Relaxed structures: Aea2 Si2CN4(100) on Fm-3m PbS(110)

3 cells of Si2CN4(100) on 4 of PbS(110), with [01-1] along [1-1-2]; the film is strained by +0.4% and −1.5% in the plane and +0.7% along its normal. The learned potential PET-MAD placed the film on the substrate, for up to three pairs of terminations. DFT then relaxed up to 6 Å on each side of the interface, with the rest of the substrate held and the rest of the film rigid, and the same atoms of each slab alone.

The interface (21 C, 84 N, 44 Pb, 44 S and 42 Si atoms), relaxed in r2SCAN+rVV10:
235
Lattice="4.2033 5.9444 0 -12.6099 5.9444 0 0 0 56" pbc="T T F"
Pb 0.002 0.223 7.584
Pb -8.405 6.167 7.584
Pb -4.202 6.167 7.584
Pb 0.002 6.167 7.584
S -4.206 2.885 7.659
S -0.003 2.885 7.659
S -8.409 8.829 7.659
S -4.206 8.829 7.659
S -10.508 5.978 9.434
S -6.305 5.978 9.434
S -2.101 5.978 9.434
S 2.102 5.978 9.434
Pb -6.307 3.016 9.502
Pb -2.104 3.016 9.502
Pb 2.099 3.016 9.502
Pb -6.307 8.96 9.502
Pb -0.002 0.081 11.804
S -4.201 2.871 11.832
S 0.002 2.871 11.832
Pb -8.408 6.025 11.804
Pb -4.205 6.025 11.804
Pb -0.002 6.025 11.804
S -8.404 8.815 11.832
S -4.201 8.815 11.832
Pb -6.305 2.972 13.827
Pb -2.102 2.972 13.827
Pb 2.102 2.972 13.827
S -10.508 5.944 13.827
S -6.305 5.944 13.827
S -2.102 5.944 13.827
S 2.102 5.944 13.827
Pb -6.305 8.917 13.827
Pb 0 0 15.929
S -4.203 2.972 15.929
S 0 2.972 15.929
Pb -8.407 5.944 15.929
Pb -4.203 5.944 15.929
Pb 0 5.944 15.929
S -8.407 8.917 15.929
S -4.203 8.917 15.929
Pb -6.305 2.972 18.03
Pb -2.102 2.972 18.03
Pb 2.102 2.972 18.03
S -10.508 5.944 18.03
S -6.305 5.944 18.03
S -2.102 5.944 18.03
S 2.102 5.944 18.03
Pb -6.305 8.917 18.03
Pb 0 0 20.132
S -4.203 2.972 20.132
S 0 2.972 20.132
Pb -8.407 5.944 20.132
Pb -4.203 5.944 20.132
Pb 0 5.944 20.132
S -8.407 8.917 20.132
S -4.203 8.917 20.132
Pb -6.305 2.972 22.234
Pb -2.102 2.972 22.234
Pb 2.102 2.972 22.234
S -10.508 5.944 22.234
S -6.305 5.944 22.234
S -2.102 5.944 22.234
S 2.102 5.944 22.234
Pb -6.305 8.917 22.234
S -4.36 3.014 24.315
S -0.045 3.017 24.386
Pb -12.55 5.93 24.399
Pb 0.004 5.933 24.407
Pb -4.322 5.953 24.419
S -8.261 8.955 24.446
Pb -8.461 6.035 24.482
S -4.2 8.943 24.509
Pb -2.017 2.842 26.329
S 2.23 5.912 26.315
Pb -2.109 8.912 26.26
S -10.59 6.008 26.419
S -6.386 6.105 26.41
Pb -6.345 9.003 26.426
S -2.064 6.022 26.456
Pb 1.992 3.04 26.589
S -0.149 3.166 28.291
Pb -8.459 6.346 28.674
S -8.645 9.146 28.915
Pb -1.224 5.467 29.005
Pb 3.461 6.093 29
S 0.921 7.092 29.048
Pb -4.236 4.019 29.148
S -6.827 4.158 29.289
N -4.703 5.962 30.82
N 2.529 4.922 30.949
N -7.416 6.778 30.881
Si -6.392 5.482 30.981
Si -8.988 9.6 31.046
Si -3.419 1.701 31.149
N -4.626 2.856 31.062
N -9.846 5.723 31.238
C -3.874 6.804 31.192
N 0.018 3.765 31.409
C -6.561 10.899 31.44
N -1.859 2.26 31.509
C -0.93 3.034 31.493
N -3.001 7.567 31.488
N -7.435 10.089 31.59
Si 1.215 4.857 31.98
Si -8.699 6.793 31.964
Si -1.794 8.717 32.041
N -9.444 8.336 32.136
N 0.383 6.359 32.198
N -6.641 4.351 32.264
N 1.655 4.293 33.56
N -8.247 6.249 33.556
N -1.291 8.152 33.602
Si -10.302 8.65 33.618
Si -7.55 4.682 33.684
Si -0.528 6.606 33.663
N -11.521 7.471 33.739
N -1.686 5.367 33.767
N -4.557 9.453 33.81
C -2.682 4.776 34.113
C 0.137 0.912 34.156
C -5.499 8.794 34.167
N -3.648 4.131 34.429
N -6.404 8.078 34.504
N 3.416 6.2 34.56
Si -5.132 3.395 34.806
Si 1.932 5.421 34.825
Si -7.915 7.381 34.813
N -9.199 8.517 34.948
N -6.414 4.538 34.973
N 0.608 6.526 34.96
N -4.979 2.582 36.321
N 2.026 4.564 36.321
N -7.782 6.545 36.321
Si -6.519 5.388 36.466
Si 0.486 7.369 36.466
Si -9.321 9.351 36.466
N -2.161 1.985 36.814
N -4.963 5.948 36.814
N -7.765 9.911 36.814
C -1.338 2.845 36.986
C -4.14 6.808 36.986
C -6.942 10.771 36.986
N -0.466 3.644 37.163
N -10.273 5.625 37.163
N -3.268 7.606 37.163
Si 0.812 4.667 37.547
Si -8.996 6.649 37.547
Si -1.99 8.63 37.547
N -6.871 4.252 37.708
N 0.135 6.234 37.708
N -9.673 8.215 37.708
N 1.533 4.251 39.048
N -8.274 6.233 39.048
N -1.269 8.214 39.048
Si -7.594 4.667 39.208
Si -0.589 6.649 39.208
Si -10.396 8.63 39.208
N 0.935 1.662 39.588
N -1.868 5.625 39.588
N -4.67 9.588 39.588
C 0.06 0.865 39.766
C -2.742 4.828 39.766
C -5.544 8.791 39.766
N -3.567 3.965 39.942
N 3.439 5.946 39.942
N -6.369 7.927 39.942
Si -5.123 3.405 40.29
Si 1.883 5.386 40.29
Si -7.925 7.368 40.29
N -6.383 4.564 40.436
N 0.622 6.546 40.436
N -9.185 8.527 40.436
N -4.979 2.582 41.805
N 2.026 4.564 41.805
N -7.782 6.545 41.805
Si -6.519 5.388 41.95
Si 0.486 7.369 41.95
Si -9.321 9.351 41.95
N -2.161 1.985 42.297
N -4.963 5.948 42.297
N -7.765 9.911 42.297
C -1.338 2.845 42.469
C -4.14 6.808 42.469
C -6.942 10.771 42.469
N -0.466 3.644 42.647
N -10.273 5.625 42.647
N -3.268 7.606 42.647
Si 0.812 4.667 43.03
Si -8.996 6.649 43.03
Si -1.99 8.63 43.03
N -6.871 4.252 43.191
N 0.135 6.234 43.191
N -9.673 8.215 43.191
N 1.542 4.247 44.529
N -8.265 6.228 44.529
N -1.26 8.21 44.529
Si -7.637 4.632 44.681
Si -0.631 6.614 44.681
Si -10.439 8.595 44.681
N 0.918 1.532 44.984
N -1.884 5.494 44.984
N -4.686 9.457 44.984
C 0.003 0.85 45.359
C -2.8 4.813 45.359
C -5.602 8.775 45.359
Si -5.21 3.366 45.842
N -3.679 4.085 45.752
Si 1.795 5.348 45.842
N 3.326 6.066 45.752
Si -8.012 7.329 45.842
N -6.482 8.048 45.752
N -6.468 4.539 45.942
N 0.538 6.52 45.942
N -9.27 8.502 45.942
N 1.688 4.337 47.268
N -8.12 6.318 47.268
N -1.114 8.3 47.268
Si -6.925 5.095 47.556
Si 0.08 7.077 47.556
Si -9.727 9.058 47.556
Si 0.185 4.424 48.055
Si -9.622 6.405 48.055
Si -2.617 8.387 48.055
N -2.752 1.94 48.204
C -1.695 2.477 48.175
N -0.562 2.941 48.16
N -10.37 4.922 48.16
N -5.554 5.903 48.204
C -4.497 6.44 48.175
N -3.364 6.904 48.16
N -8.357 9.866 48.204
C -7.299 10.403 48.175
N -7.46 3.842 48.509
N -0.454 5.824 48.509
N -10.262 7.805 48.509

The strained slab of Aea2 Si2CN4(100) alone (21 C, 84 N and 42 Si atoms), relaxed in r2SCAN+rVV10:
147
Lattice="4.2033 5.9444 0 -12.6099 5.9444 0 0 0 30.72" pbc="T T F"
N -4.39 3.015 6.6
N 2.613 4.995 6.599
N -7.194 6.977 6.6
N -1.637 2.171 6.857
C -0.808 3.07 6.885
N 0.053 3.893 6.886
C -10.617 5.051 6.885
N -9.754 5.874 6.886
N -4.44 6.137 6.862
C -3.61 7.035 6.888
N -2.747 7.856 6.885
N -7.243 10.098 6.857
Si -3.27 1.949 7.022
Si -6.072 5.913 7.024
Si -8.875 9.874 7.022
Si -5.745 2.933 7.557
Si 1.259 4.914 7.557
Si -8.549 6.895 7.557
N -6.485 4.48 7.841
N 0.52 6.461 7.841
N -9.288 8.442 7.841
N 1.621 4.295 9.169
N -8.187 6.276 9.169
N -1.18 8.258 9.169
Si -7.489 4.704 9.258
N -1.673 5.479 9.317
Si -0.484 6.686 9.258
N -11.481 7.46 9.317
Si -10.292 8.667 9.258
N -4.475 9.441 9.317
C 0.164 0.907 9.717
C -2.638 4.87 9.717
C -5.441 8.832 9.717
N -3.573 4.211 10.093
N 3.432 6.191 10.092
N -6.376 8.173 10.092
Si -5.068 3.455 10.418
Si 1.938 5.436 10.417
Si -7.87 7.418 10.417
N -6.372 4.576 10.573
N 0.633 6.558 10.573
N -9.174 8.539 10.573
N -4.939 2.622 11.926
N 2.067 4.603 11.926
N -7.741 6.585 11.926
Si -6.478 5.428 12.071
Si 0.527 7.409 12.071
Si -9.28 9.39 12.071
N -2.12 2.025 12.419
N -4.922 5.988 12.419
N -7.724 9.951 12.419
C -1.297 2.885 12.59
C -4.099 6.848 12.59
C -6.901 10.811 12.59
N -0.425 3.683 12.768
N -10.232 5.665 12.768
N -3.227 7.646 12.768
Si 0.853 4.707 13.152
Si -8.955 6.688 13.152
Si -1.949 8.67 13.152
N -6.83 4.292 13.313
N 0.176 6.274 13.313
N -9.632 8.255 13.313
N 1.574 4.291 14.653
N -8.233 6.272 14.653
N -1.228 8.254 14.653
Si -7.553 4.707 14.812
Si -0.548 6.688 14.812
Si -10.355 8.67 14.812
N 0.976 1.701 15.193
N -1.827 5.664 15.193
N -4.629 9.627 15.193
C 0.101 0.905 15.371
C -2.701 4.867 15.371
C -5.503 8.831 15.371
N -3.526 4.004 15.547
N 3.48 5.986 15.547
N -6.328 7.967 15.547
Si -5.082 3.445 15.895
Si 1.924 5.426 15.895
Si -7.884 7.407 15.895
N -6.342 4.604 16.041
N 0.663 6.586 16.041
N -9.144 8.567 16.041
N -4.939 2.622 17.41
N 2.067 4.603 17.41
N -7.741 6.585 17.41
Si -6.478 5.428 17.555
Si 0.527 7.409 17.555
Si -9.28 9.39 17.555
N -2.12 2.025 17.902
N -4.922 5.988 17.902
N -7.724 9.951 17.902
C -1.297 2.885 18.074
C -4.099 6.848 18.074
C -6.901 10.811 18.074
N -0.425 3.683 18.252
N -10.232 5.665 18.252
N -3.227 7.646 18.252
Si 0.853 4.707 18.635
Si -8.955 6.688 18.635
Si -1.949 8.67 18.635
N -6.83 4.292 18.796
N 0.176 6.274 18.796
N -9.632 8.255 18.796
N 1.583 4.287 20.134
N -8.225 6.268 20.134
N -1.219 8.25 20.134
Si -7.596 4.672 20.286
Si -0.59 6.653 20.286
Si -10.398 8.635 20.286
N 0.959 1.571 20.589
N -1.843 5.534 20.589
N -4.645 9.497 20.589
C 0.044 0.889 20.964
C -2.759 4.852 20.964
C -5.561 8.815 20.964
Si -5.169 3.406 21.447
N -3.638 4.125 21.356
Si 1.836 5.388 21.447
N 3.367 6.106 21.356
Si -7.971 7.369 21.447
N -6.441 8.088 21.356
N -6.427 4.579 21.547
N 0.579 6.56 21.547
N -9.229 8.541 21.547
N 1.729 4.376 22.873
N -8.079 6.358 22.873
N -1.073 8.339 22.873
Si -6.884 5.135 23.16
Si 0.121 7.116 23.16
Si -9.686 9.098 23.16
Si 0.226 4.464 23.66
Si -9.581 6.445 23.66
Si -2.576 8.427 23.66
N -2.711 1.98 23.808
C -1.654 2.517 23.78
N -0.521 2.98 23.765
N -10.329 4.962 23.765
N -5.513 5.943 23.808
C -4.456 6.48 23.78
N -3.323 6.943 23.765
N -8.316 9.906 23.808
C -7.258 10.443 23.78
N -7.419 3.882 24.114
N -0.413 5.864 24.114
N -10.221 7.845 24.114
